Relaxed structures from a DFT study of interstitial Mo in B4C (Cm)

They can include metastable forms and reference structures, such as a clean host or a free molecule. Learned potentials proposed many of the starting structures, and made any amorphous part.

A periodic cell (B96C24Mo, charge +3, net moment 1 μB), relaxed in DD-RSH-CAM:
121
Lattice="-4.8622 0 8.8409 -8.7521 -5.594 -0.0004 8.7521 -5.594 0.0004" pbc="T T T"
B 4.348 -2.799 0
B 0.886 -9.726 0.516
B 0.881 -7.051 0.515
B -3.52 -6.961 0.524
B 5.318 -6.94 0.491
B -3.426 -4.248 0.491
B 0.89 -4.204 0.541
B 5.235 -4.226 0.517
B 0.89 -1.389 0.54
Mo -1.312 -2.774 0.593
B -2.003 -9.275 1.333
B -2.007 -7.498 1.338
B 2.376 -6.502 1.324
B -6.373 -4.693 1.327
B 2.394 -4.703 1.347
B -0.555 -10.216 1.418
B -4.953 -7.489 1.438
B 3.773 -7.509 1.426
B -0.557 -6.553 1.425
B -6.363 -6.495 1.354
B -4.97 -3.694 1.431
B 3.801 -3.705 1.436
B -0.489 -4.8 1.497
B -0.489 -0.773 1.497
B -2.042 -4.176 1.704
B -2.06 -1.338 1.749
B 0.96 -9.746 2.272
B -7.774 -6.998 2.308
B -3.439 -6.984 2.274
B 0.96 -7.032 2.27
B 5.179 -6.959 2.325
B -3.542 -4.268 2.327
B 0.985 -4.189 2.308
B 5.322 -4.205 2.266
B -2.558 -8.389 2.796
B -6.903 -5.576 2.795
B 1.858 -5.611 2.792
B -2.489 -2.798 2.785
B -4.359 -8.395 2.921
B -4.404 -2.812 2.901
B -8.683 -5.563 2.959
B 0.07 -5.621 2.955
C 1.081 -8.389 3.082
C -3.307 -5.645 3.124
C 5.506 -5.557 3.09
C 1.062 -2.797 3.096
B 4.145 -5.579 3.54
B -0.266 -8.388 3.576
B -4.646 -5.644 3.6
B -0.248 -2.801 3.683
C -1.61 -8.391 4.076
C -5.987 -5.601 4.081
C 2.809 -5.59 4.061
C -1.617 -2.798 4.111
C -5.089 -8.392 4.401
B 1.952 -8.392 4.381
B -11.176 -5.593 4.43
C -9.453 -5.589 4.411
B -2.433 -5.602 4.429
C -0.706 -5.6 4.408
C -5.084 -2.803 4.387
B 1.94 -2.802 4.421
B -1.571 -9.745 4.941
B -5.954 -6.957 4.947
B -1.57 -7.037 4.94
B 2.833 -6.947 4.901
B -5.931 -4.244 4.91
B 2.809 -4.239 4.938
B -1.58 -4.161 4.961
B -1.575 -1.438 4.962
B -4.438 -1.891 5.75
B -3.021 -10.278 5.842
B -4.445 -9.292 5.765
B -4.445 -7.494 5.764
B 1.371 -7.445 5.767
B -8.821 -6.502 5.775
B -0.069 -6.491 5.753
B -8.821 -4.698 5.754
B -0.071 -4.694 5.769
B -7.387 -3.732 5.774
B -4.442 -3.718 5.756
B 1.356 -3.711 5.849
B -7.398 -7.485 5.851
B -3.019 -6.505 5.85
B -3.018 -4.694 5.855
B -3.018 -0.904 5.854
B 2.874 -6.938 6.643
B -5.885 -4.247 6.649
B -1.507 -9.768 6.679
B -5.883 -6.97 6.691
B -1.503 -7.017 6.68
B -1.514 -4.172 6.706
B 2.871 -4.222 6.687
B -1.515 -1.424 6.706
B -5.025 -8.392 7.212
B -9.382 -5.591 7.214
B -0.629 -5.596 7.213
B -6.89 -2.789 7.155
B -5.022 -2.797 7.172
B -6.811 -8.394 7.324
B -11.175 -5.589 7.317
B -2.421 -5.603 7.319
C -1.459 -8.394 7.478
C -5.744 -5.588 7.52
C 3.013 -5.601 7.518
C -1.425 -2.798 7.543
B -2.804 -8.386 7.922
B -7.102 -5.66 7.955
B 1.653 -5.534 7.954
B -2.775 -2.799 8.027
C -4.095 -8.389 8.504
C -8.43 -5.607 8.497
C 0.323 -5.581 8.496
C -7.826 -2.789 8.455
C -4.131 -2.795 8.538
B -4.853 -11.137 8.824
C -7.533 -8.39 8.809
B -0.587 -8.4 8.757
C -11.891 -5.573 8.806
B -4.856 -5.641 8.826
C -3.14 -5.614 8.804

A periodic cell (B96C24Mo, charge +2), relaxed in DD-RSH-CAM:
121
Lattice="-4.8622 0 8.8409 -8.7521 -5.594 -0.0004 8.7521 -5.594 0.0004" pbc="T T T"
B 4.354 -2.798 0.005
B 0.885 -9.731 0.52
B 0.886 -7.051 0.519
B -3.517 -6.959 0.527
B 5.342 -6.945 0.492
B -3.406 -4.241 0.488
B 0.894 -4.204 0.539
B 5.237 -4.231 0.527
Mo -1.294 -2.8 0.53
B 0.896 -1.391 0.538
B -2.009 -9.287 1.346
B -2.008 -7.5 1.343
B 2.388 -6.507 1.335
B -6.363 -4.684 1.332
B -0.555 -10.227 1.422
B -4.95 -7.483 1.438
B 3.803 -7.5 1.434
B -0.556 -6.553 1.424
B -6.359 -6.488 1.353
B 2.395 -4.705 1.352
B -4.952 -3.685 1.435
B 3.801 -3.702 1.44
B -0.492 -4.801 1.496
B -0.491 -0.789 1.497
B -2.046 -4.158 1.672
B -2.042 -1.436 1.669
B 0.96 -9.749 2.27
B -7.772 -6.996 2.302
B -3.441 -6.981 2.278
B 0.958 -7.032 2.269
B 5.241 -6.909 2.335
B -3.515 -4.278 2.334
B 0.98 -4.191 2.304
B 5.311 -4.207 2.277
B -2.564 -8.391 2.796
B -6.908 -5.573 2.792
B 1.844 -5.613 2.792
B -2.473 -2.794 2.764
B -4.366 -8.391 2.913
B -8.687 -5.565 2.946
B 0.064 -5.622 2.945
B -4.38 -2.795 2.886
C 1.076 -8.39 3.081
C -3.334 -5.653 3.148
C 1.065 -2.797 3.095
C 5.414 -5.532 3.151
B -0.271 -8.391 3.575
B -4.664 -5.649 3.618
B 4.083 -5.542 3.617
B -0.252 -2.797 3.661
C -1.613 -8.392 4.079
C -6.006 -5.605 4.086
C 2.744 -5.586 4.088
C -1.612 -2.799 4.106
B -2.437 -11.182 4.431
C -5.095 -8.391 4.402
B 1.955 -8.394 4.374
C -9.464 -5.59 4.402
B -2.437 -5.603 4.43
C -0.709 -5.6 4.405
C -5.079 -2.797 4.371
B 1.933 -2.799 4.426
B -1.573 -9.747 4.943
B -1.572 -7.037 4.942
B 2.823 -6.95 4.904
B -5.928 -4.24 4.902
B -5.962 -6.956 4.952
B -1.576 -4.162 4.955
B 2.791 -4.234 4.952
B -1.575 -1.435 4.955
B -4.439 -3.713 5.744
B -4.438 -1.887 5.742
B -4.448 -9.294 5.769
B -4.448 -7.494 5.765
B 1.369 -7.454 5.765
B -8.824 -6.498 5.771
B -0.07 -6.493 5.751
B -8.821 -4.7 5.75
B -0.07 -4.696 5.769
B -7.383 -3.735 5.763
B -3.017 -10.279 5.853
B -7.403 -7.482 5.857
B -3.019 -6.503 5.854
B -3.014 -4.692 5.854
B 1.349 -3.705 5.86
B -3.015 -0.901 5.856
B 2.873 -6.944 6.642
B -5.879 -4.245 6.64
B -1.504 -9.766 6.683
B -5.885 -6.969 6.695
B -1.504 -7.017 6.683
B -1.509 -4.173 6.703
B 2.866 -4.22 6.695
B -1.511 -1.423 6.703
B -6.897 -2.798 7.139
B -5.027 -8.391 7.215
B -9.377 -5.59 7.213
B -0.625 -5.598 7.213
B -5.009 -2.797 7.157
B -6.814 -8.391 7.332
B -11.168 -5.587 7.321
B -2.418 -5.601 7.321
C -1.467 -8.391 7.482
C -5.738 -5.585 7.517
C 3.014 -5.604 7.518
C -1.408 -2.798 7.539
B -2.805 -8.388 7.935
B -7.094 -5.647 7.965
B 1.658 -5.544 7.967
B -2.755 -2.797 8.022
C -7.838 -2.799 8.425
C -4.099 -8.391 8.508
C -8.423 -5.61 8.494
C 0.326 -5.579 8.495
C -4.108 -2.797 8.522
B -4.85 -11.145 8.828
C -7.531 -8.391 8.817
B -0.577 -8.391 8.758
C -11.884 -5.572 8.808
B -4.851 -5.64 8.827
C -3.133 -5.616 8.809

A periodic cell (B96C24Mo, charge +1, net moment 1 μB), relaxed in DD-RSH-CAM:
121
Lattice="-4.8622 0 8.8409 -8.7521 -5.594 -0.0004 8.7521 -5.594 0.0004" pbc="T T T"
B -4.369 -8.383 0.008
B 0.012 -5.601 0.009
B 0.873 -9.748 0.516
B 0.879 -7.034 0.527
B -3.503 -6.947 0.532
B 5.28 -6.936 0.454
B -3.522 -4.229 0.477
B 0.882 -4.155 0.531
B 5.26 -4.222 0.524
B 0.886 -1.421 0.532
B -1.995 -9.286 1.344
B -1.992 -7.487 1.347
B 3.808 -7.417 1.296
B 2.377 -6.475 1.331
B -6.378 -4.693 1.328
B 2.386 -4.685 1.347
B -1.99 -3.69 1.289
B -1.986 -1.869 1.284
B -0.573 -10.275 1.415
B -4.942 -7.472 1.441
B -6.366 -6.488 1.352
B -0.563 -6.498 1.439
B -0.565 -4.682 1.425
B -4.963 -3.687 1.351
B 3.811 -3.696 1.433
B -0.564 -0.895 1.412
B 5.334 -6.918 2.19
B -3.42 -4.23 2.181
B 0.939 -9.764 2.263
B -3.422 -6.956 2.281
B 0.955 -7.016 2.272
B 0.947 -4.165 2.276
B 5.319 -4.207 2.273
B 0.941 -1.416 2.27
B -2.503 -2.748 2.68
B -4.558 -2.608 2.719
B -2.558 -8.385 2.792
B -6.944 -5.592 2.795
B 1.827 -5.585 2.791
B -4.354 -8.375 2.909
B -8.735 -5.594 2.89
B 0.036 -5.599 2.905
C 1.034 -8.388 3.081
C -3.312 -5.582 3.1
C 5.437 -5.595 3.078
C 1.082 -2.788 3.101
B -0.306 -8.418 3.545
B -0.267 -2.845 3.539
B 4.093 -5.57 3.575
B -4.658 -5.371 3.695
C -1.624 -8.416 4.089
C -6.041 -5.613 4.088
C 2.752 -5.548 4.089
C -1.605 -2.807 4.073
C -5.259 -2.553 4.127
B -6.802 -8.382 4.425
C -5.073 -8.378 4.397
B 1.893 -8.377 4.405
B -2.377 -5.664 4.432
C -9.453 -5.607 4.38
C -0.671 -5.619 4.407
Mo -3.611 -3.664 4.404
B -2.442 -0.019 4.403
B -1.563 -9.779 4.932
B -5.937 -6.948 4.941
B 2.761 -6.911 4.923
B 2.826 -4.208 4.945
B -1.536 -1.429 4.935
B -1.527 -7.081 4.956
B -5.891 -4.265 4.953
B -1.455 -4.214 4.992
B -8.795 -4.716 5.743
B -3.004 -10.295 5.842
B -4.418 -9.29 5.76
B -4.421 -7.497 5.76
B 1.38 -7.484 5.849
B -8.794 -6.509 5.762
B -0.027 -6.519 5.777
B 0.01 -4.72 5.787
B -7.363 -3.716 5.836
B -4.424 -1.958 5.751
B -3.007 -0.924 5.848
B -7.369 -7.489 5.862
B -2.957 -6.571 5.876
B 1.401 -3.703 5.865
B -2.905 -4.817 6.044
B -4.434 -3.878 6.158
B -1.446 -7.055 6.699
B -5.856 -6.976 6.696
B -10.232 -4.195 6.671
B -1.4 -4.202 6.745
B 2.913 -4.22 6.69
B -5.817 -1.379 6.668
B -1.484 -1.442 6.685
B -5.943 -4.235 6.793
B -4.974 -8.391 7.213
B -9.367 -5.61 7.198
B -0.55 -5.621 7.225
B -6.772 -8.397 7.336
B -11.161 -5.605 7.32
B -6.807 -2.787 7.329
B -5.051 -2.806 7.313
B -2.343 -5.645 7.398
C -1.343 -8.423 7.484
C 3.065 -5.606 7.49
C -1.351 -2.811 7.525
C -5.745 -5.636 7.562
B -2.687 -8.412 7.978
B -7.09 -5.632 8.014
B 1.726 -5.571 7.968
B -2.694 -2.783 8.023
C -4.024 -8.385 8.499
C -8.437 -5.596 8.492
C 0.393 -5.57 8.487
C -4.038 -2.784 8.532
C -7.502 -8.385 8.821
B -0.474 -8.385 8.778
B -13.6 -5.591 8.825
C -11.88 -5.592 8.812
C -3.121 -5.596 8.835
C -7.518 -2.777 8.779

A periodic cell (B96C24Mo), relaxed in DD-RSH-CAM:
121
Lattice="-4.8622 0 8.8409 -8.7521 -5.594 -0.0004 8.7521 -5.594 0.0004" pbc="T T T"
B -4.371 -8.383 0.006
B 0.011 -5.599 0.009
B 0.874 -9.748 0.514
B 0.88 -7.032 0.527
B -3.503 -6.947 0.531
B 5.285 -6.936 0.453
B -3.516 -4.226 0.484
B 0.88 -4.154 0.531
B 5.262 -4.223 0.521
B 0.887 -1.42 0.533
B -1.996 -9.285 1.344
B -1.996 -7.485 1.346
B 3.809 -7.421 1.299
B 2.377 -6.476 1.332
B -6.374 -4.689 1.324
B 2.384 -4.685 1.347
B -4.964 -3.68 1.349
B -1.998 -3.685 1.295
B -1.986 -1.875 1.292
B -0.572 -10.275 1.415
B -4.943 -7.472 1.439
B -6.364 -6.484 1.351
B -0.563 -6.497 1.438
B -0.57 -4.679 1.425
B 3.811 -3.696 1.432
B -0.564 -0.895 1.414
B 5.327 -6.917 2.181
B -3.433 -4.235 2.192
B 0.941 -9.762 2.262
B -3.427 -6.952 2.282
B 0.953 -7.015 2.273
B 0.945 -4.163 2.276
B 5.319 -4.206 2.272
B 0.946 -1.413 2.27
B -2.525 -2.738 2.696
B -4.545 -2.613 2.714
B -2.56 -8.383 2.79
B -6.934 -5.589 2.797
B 1.824 -5.583 2.791
B -4.355 -8.374 2.907
B -8.731 -5.592 2.888
B 0.03 -5.597 2.908
C 1.036 -8.387 3.082
C -3.313 -5.59 3.095
C 5.435 -5.592 3.074
C 1.08 -2.784 3.102
B -0.3 -8.413 3.555
B 4.089 -5.586 3.57
B -0.269 -2.839 3.554
B -4.641 -5.34 3.747
C -1.623 -8.416 4.087
C -6.039 -5.613 4.092
C 2.751 -5.545 4.087
C -1.604 -2.801 4.072
C -5.239 -2.544 4.13
B -6.801 -8.381 4.425
C -5.072 -8.378 4.398
B 1.906 -8.38 4.405
B -2.396 -5.668 4.432
C -9.453 -5.607 4.379
C -0.68 -5.617 4.409
Mo -3.615 -3.685 4.395
B -2.444 -0.021 4.4
B -1.563 -9.779 4.93
B -5.937 -6.945 4.942
B 2.768 -6.91 4.921
B 2.824 -4.208 4.944
B -1.538 -1.43 4.932
B -1.523 -7.075 4.955
B -5.89 -4.264 4.957
B -1.48 -4.202 4.997
B -8.794 -4.714 5.742
B -4.428 -1.964 5.748
B -3.005 -10.297 5.84
B -4.421 -9.293 5.76
B -4.419 -7.502 5.763
B 1.383 -7.482 5.846
B -8.794 -6.509 5.761
B -0.023 -6.522 5.78
B 0.001 -4.722 5.783
B -7.359 -3.713 5.835
B -3.01 -0.929 5.845
B -7.368 -7.49 5.862
B -2.949 -6.584 5.884
B 1.396 -3.705 5.863
B -2.919 -4.83 6.052
B -4.419 -3.867 6.16
B -1.443 -7.063 6.693
B -5.856 -6.977 6.697
B -10.232 -4.197 6.668
B -1.402 -4.215 6.747
B 2.91 -4.222 6.689
B -5.816 -1.38 6.664
B -1.484 -1.444 6.683
B -5.936 -4.235 6.787
B -4.975 -8.393 7.213
B -9.367 -5.61 7.197
B -0.543 -5.621 7.219
B -6.773 -8.399 7.334
B -11.162 -5.608 7.317
B -6.803 -2.789 7.33
B -5.05 -2.803 7.308
B -2.344 -5.648 7.392
C -1.333 -8.428 7.48
C 3.066 -5.605 7.489
C -1.352 -2.815 7.524
C -5.748 -5.638 7.565
B -2.678 -8.406 7.973
B -7.091 -5.618 8.019
B 1.722 -5.589 7.957
B -2.699 -2.794 8.01
C -4.017 -8.385 8.495
C -8.439 -5.594 8.491
C 0.395 -5.57 8.485
C -4.038 -2.781 8.533
C -7.504 -8.386 8.819
B -0.47 -8.391 8.777
B -13.602 -5.592 8.825
C -11.88 -5.592 8.811
C -3.12 -5.596 8.834
C -7.519 -2.773 8.776

A periodic cell (B96C24Mo, charge -1, net moment 1 μB), relaxed in DD-RSH-CAM:
121
Lattice="-4.8622 0 8.8409 -8.7521 -5.594 -0.0004 8.7521 -5.594 0.0004" pbc="T T T"
B -4.381 -8.389 0.016
B 0.014 -5.609 0.016
B 5.31 -6.93 0.416
B 0.888 -9.744 0.529
B 0.89 -7.034 0.535
B -3.513 -6.949 0.537
B -3.507 -4.223 0.465
B 0.881 -4.157 0.536
B 5.248 -4.231 0.537
B 0.898 -1.416 0.537
B -1.953 -1.877 1.246
B 3.833 -7.413 1.268
B 2.391 -6.467 1.335
B -6.36 -4.686 1.345
B -4.947 -3.666 1.34
B -1.984 -3.688 1.278
B -0.568 -10.268 1.424
B -2.016 -9.3 1.365
B -4.948 -7.479 1.447
B -2.008 -7.493 1.358
B -6.359 -6.483 1.363
B -0.562 -6.512 1.445
B -0.565 -4.69 1.422
B 2.383 -4.684 1.356
B 3.804 -3.701 1.445
B -0.547 -0.892 1.406
B 5.405 -6.884 2.122
B -3.405 -4.24 2.162
B 0.953 -9.759 2.279
B -3.452 -6.955 2.296
B 0.963 -7.015 2.283
B 0.942 -4.168 2.279
B 5.279 -4.245 2.315
B 0.948 -1.415 2.274
B -2.517 -2.725 2.665
B -4.419 -2.57 2.658
B -2.567 -8.396 2.797
B -6.94 -5.6 2.82
B 1.829 -5.576 2.814
B -4.364 -8.391 2.923
B -8.736 -5.591 2.889
B 0.027 -5.599 2.904
C 1.109 -8.387 3.109
C -3.364 -5.569 3.094
C 5.347 -5.634 3.091
C 1.076 -2.789 3.106
B -0.232 -8.405 3.596
B -0.271 -2.807 3.567
B 4.003 -6.119 3.67
B -4.728 -5.305 3.744
C -1.592 -8.408 4.069
C -6.08 -5.693 4.134
C 2.714 -5.498 4.121
C -1.61 -2.772 4.059
C -5.017 -2.12 4.093
Mo -3.659 -3.683 4.342
C -5.079 -8.392 4.414
B -2.427 -5.657 4.415
C -9.465 -5.603 4.373
C -0.698 -5.603 4.395
B 6.268 -5.62 4.388
B -6.665 -2.771 4.37
B 1.934 -2.802 4.443
B -1.569 -9.78 4.915
B -1.543 -7.063 4.942
B 2.822 -4.199 4.935
B -1.546 -1.415 4.934
B -5.951 -6.995 4.957
B 2.684 -6.814 4.968
B -5.871 -4.356 4.996
B -1.526 -4.173 4.967
B -8.786 -4.706 5.715
B -3.006 -10.29 5.841
B -4.428 -9.298 5.767
B -4.431 -7.512 5.775
B -8.793 -6.505 5.759
B -0.036 -6.52 5.766
B -0.023 -4.719 5.769
B -7.328 -3.714 5.798
B -4.384 -1.961 5.751
B -7.379 -7.505 5.879
B 1.37 -7.512 5.853
B -2.973 -6.572 5.876
B 1.385 -3.713 5.871
B -2.997 -0.913 5.88
B -2.967 -4.804 6.042
B -4.462 -3.866 6.134
B -1.472 -9.781 6.654
B -5.866 -6.994 6.711
B -1.461 -7.05 6.681
B -1.425 -4.201 6.726
B 2.903 -4.228 6.695
B -5.827 -1.381 6.677
B -1.475 -1.432 6.686
B -5.956 -4.267 6.787
B -4.984 -8.403 7.225
B -9.354 -5.599 7.189
B -0.563 -5.612 7.203
B -6.785 -8.41 7.35
B -11.145 -5.591 7.321
B -6.79 -2.796 7.318
B -5.038 -2.82 7.304
B -2.361 -5.636 7.378
C -1.333 -8.417 7.464
C 3.073 -5.608 7.506
C -1.359 -2.808 7.525
C -5.744 -5.661 7.578
B 1.721 -5.578 7.941
B -2.677 -8.403 7.961
B -7.088 -5.607 8.008
B -2.711 -2.796 8.001
C -4.01 -8.387 8.501
C -8.436 -5.598 8.488
C 0.388 -5.556 8.459
C -4.042 -2.778 8.545
C -7.516 -8.391 8.835
B -0.464 -8.385 8.757
B -13.586 -5.585 8.831
C -11.863 -5.584 8.822
C -3.122 -5.592 8.835
C -7.505 -2.776 8.75

A periodic cell (B96C24Mo, charge -2), relaxed in DD-RSH-CAM:
121
Lattice="-4.8622 0 8.8409 -8.7521 -5.594 -0.0004 8.7521 -5.594 0.0004" pbc="T T T"
B -8.723 -5.58 -0.001
B 0.025 -5.607 0.013
B 5.31 -6.937 0.428
B 0.889 -9.74 0.532
B -3.541 -6.969 0.522
B 0.899 -7.032 0.53
B -3.499 -4.232 0.466
B 5.216 -4.22 0.525
B 0.871 -4.147 0.547
B 0.901 -1.414 0.559
B -2.029 -7.498 1.349
B 3.839 -7.427 1.289
B 2.398 -6.473 1.342
B -1.968 -3.696 1.277
B -1.947 -1.887 1.252
B -0.579 -10.258 1.423
B -2.038 -9.296 1.356
B -4.976 -7.482 1.445
B -6.37 -6.477 1.369
B -0.565 -6.519 1.435
B -6.362 -4.682 1.355
B -0.559 -4.705 1.422
B 2.379 -4.689 1.361
B -4.935 -3.673 1.354
B 3.781 -3.704 1.445
B -0.553 -0.882 1.412
B 5.411 -6.899 2.134
B -3.372 -4.265 2.149
B 0.944 -9.753 2.283
B -3.482 -6.961 2.288
B 0.963 -7.019 2.279
B 0.941 -4.174 2.282
B 5.265 -4.249 2.307
B 0.933 -1.407 2.283
B -2.52 -2.756 2.683
B -4.386 -2.592 2.681
B -2.583 -8.398 2.791
B -6.96 -5.601 2.815
B 1.831 -5.581 2.812
B -4.377 -8.394 2.918
B -8.748 -5.582 2.89
B 0.035 -5.609 2.897
C 1.106 -8.382 3.116
C -3.361 -5.577 3.078
C 5.35 -5.638 3.093
C 1.066 -2.793 3.111
B -0.241 -8.382 3.588
B -0.277 -2.79 3.587
B 4.008 -6.135 3.677
B -4.754 -5.329 3.788
C -1.601 -8.398 4.064
C -6.121 -5.718 4.121
C 2.719 -5.505 4.122
C -1.618 -2.768 4.073
C -5.014 -2.131 4.117
B -2.383 -5.654 4.348
Mo -3.7 -3.763 4.325
C -5.081 -8.386 4.413
C -9.463 -5.594 4.375
C -0.683 -5.608 4.376
B 6.278 -5.604 4.389
B -6.659 -2.77 4.369
B 1.933 -2.809 4.443
B -1.548 -9.769 4.917
B -1.56 -7.05 4.941
B -5.869 -4.376 4.939
B 2.836 -4.199 4.935
B -1.553 -1.406 4.938
B -5.968 -6.997 4.959
B 2.68 -6.817 4.968
B -1.535 -4.17 4.967
B -8.761 -4.717 5.721
B -4.346 -1.94 5.738
B -2.991 -10.268 5.842
B -4.417 -9.276 5.766
B -4.433 -7.483 5.774
B -8.803 -6.518 5.764
B -0.022 -6.528 5.752
B 0.005 -4.737 5.751
B -7.258 -3.749 5.789
B -7.385 -7.513 5.881
B 1.386 -7.509 5.859
B -2.973 -6.518 5.878
B 1.399 -3.722 5.866
B -2.992 -0.875 5.875
B -2.908 -4.703 6.128
B -4.207 -3.672 6.313
B -5.871 -6.979 6.713
B -1.448 -7.048 6.679
B 2.916 -6.967 6.696
B -10.207 -4.188 6.658
B -1.341 -4.193 6.708
B 2.914 -4.218 6.695
B -1.497 -1.454 6.693
B -5.844 -4.222 6.768
B -4.982 -8.388 7.224
B -9.352 -5.613 7.188
B -0.537 -5.626 7.193
B -6.794 -8.405 7.348
B -11.142 -5.593 7.325
B -6.804 -2.789 7.302
B -2.317 -5.654 7.381
B -5.058 -2.772 7.4
C -1.322 -8.418 7.466
C 3.074 -5.59 7.511
C -1.487 -2.839 7.507
C -5.727 -5.624 7.563
B -3.014 -3.059 7.656
B -2.669 -8.401 7.952
B -7.071 -5.601 8.011
B 1.725 -5.573 7.954
C -4.002 -8.385 8.497
C -8.426 -5.607 8.481
C 0.392 -5.564 8.469
C -4.085 -2.748 8.633
C -7.503 -2.779 8.749
C -7.558 -8.394 8.82
B -0.461 -8.39 8.767
C -11.864 -5.586 8.83
C -3.1 -5.59 8.839
B -0.604 -2.797 8.836

A periodic cell (B96C24Mo, charge -3, net moment 1 μB), relaxed in DD-RSH-CAM:
121
Lattice="-4.8622 0 8.8409 -8.7521 -5.594 -0.0004 8.7521 -5.594 0.0004" pbc="T T T"
B 0.024 -5.604 0.005
B 5.31 -6.945 0.429
B 0.884 -9.744 0.529
B -3.527 -6.964 0.518
B 0.9 -7.03 0.53
B -3.507 -4.234 0.475
B 5.227 -4.222 0.522
B 0.874 -4.139 0.542
B 0.899 -1.42 0.554
B 3.839 -7.427 1.29
B 2.399 -6.472 1.343
B -1.974 -3.7 1.283
B -1.951 -1.894 1.258
B -0.579 -10.262 1.421
B -2.031 -9.294 1.355
B -4.968 -7.481 1.438
B -2.021 -7.494 1.35
B -6.371 -6.481 1.363
B -0.56 -6.517 1.431
B -6.367 -4.687 1.353
B -0.558 -4.705 1.418
B 2.381 -4.688 1.358
B -4.944 -3.671 1.359
B 3.789 -3.704 1.441
B -0.556 -0.887 1.41
B 5.412 -6.903 2.136
B -3.384 -4.264 2.161
B 0.94 -9.755 2.278
B -3.479 -6.959 2.287
B 0.966 -7.022 2.279
B 0.942 -4.177 2.278
B 5.276 -4.245 2.302
B 0.929 -1.41 2.277
B -2.525 -2.763 2.691
B -4.405 -2.587 2.694
B -2.571 -8.396 2.79
B -6.963 -5.608 2.805
B 1.839 -5.581 2.813
B -4.371 -8.393 2.914
B -8.749 -5.583 2.887
B 0.037 -5.612 2.895
C 1.104 -8.389 3.105
C -3.377 -5.581 3.085
C 5.362 -5.629 3.085
C 1.062 -2.796 3.108
B -0.28 -2.793 3.585
B -0.212 -8.383 3.669
B 4.033 -6.13 3.694
B -4.766 -5.32 3.814
C -1.6 -8.401 4.071
C -6.142 -5.723 4.112
C 2.723 -5.511 4.127
C -1.616 -2.77 4.079
C -4.979 -2.088 4.114
C -5.082 -8.389 4.409
B -2.39 -5.658 4.353
C -9.464 -5.596 4.377
C -0.691 -5.613 4.372
B 6.278 -5.603 4.388
Mo -3.706 -3.761 4.364
B -6.652 -2.793 4.359
B 1.929 -2.811 4.442
B -1.55 -9.77 4.92
B -1.573 -7.054 4.945
B -5.915 -4.362 4.919
B 2.835 -4.202 4.932
B -1.554 -1.406 4.942
B -5.977 -6.996 4.952
B 2.648 -6.832 4.977
B -1.536 -4.176 4.972
B -0.031 -6.542 5.744
B -8.765 -4.719 5.732
B -4.345 -1.925 5.742
B -2.99 -10.266 5.842
B -4.419 -9.276 5.762
B -4.437 -7.481 5.767
B 1.359 -7.54 5.831
B -8.807 -6.519 5.769
B 0.007 -4.747 5.751
B -7.292 -3.751 5.819
B -7.387 -7.516 5.881
B -2.98 -6.512 5.878
B 1.399 -3.726 5.867
B -2.996 -0.869 5.88
B -2.905 -4.693 6.135
B -4.134 -3.601 6.352
B -5.872 -6.979 6.707
B -1.459 -7.049 6.68
B 2.922 -6.967 6.677
B -10.21 -4.19 6.661
B -5.815 -4.226 6.726
B -1.329 -4.194 6.711
B 2.914 -4.218 6.693
B -1.495 -1.455 6.697
B -4.982 -8.386 7.219
B -9.356 -5.614 7.195
B -0.536 -5.631 7.191
B -6.792 -8.404 7.346
B -11.143 -5.594 7.328
B -6.814 -2.814 7.308
B -2.319 -5.652 7.382
B -5.098 -2.769 7.409
C -1.324 -8.419 7.47
C -5.716 -5.622 7.545
C 3.075 -5.59 7.506
C -1.461 -2.838 7.512
B -2.994 -3.041 7.63
B 1.724 -5.598 7.938
B -2.669 -8.398 7.959
B -7.073 -5.537 7.958
C -4.005 -8.384 8.495
C -8.416 -5.604 8.481
C 0.395 -5.571 8.468
C -4.081 -2.747 8.621
C -7.548 -8.391 8.821
B -0.466 -8.392 8.774
B -13.59 -5.584 8.837
C -11.867 -5.591 8.828
C -3.1 -5.588 8.838
C -7.504 -2.789 8.755
B -0.585 -2.795 8.834
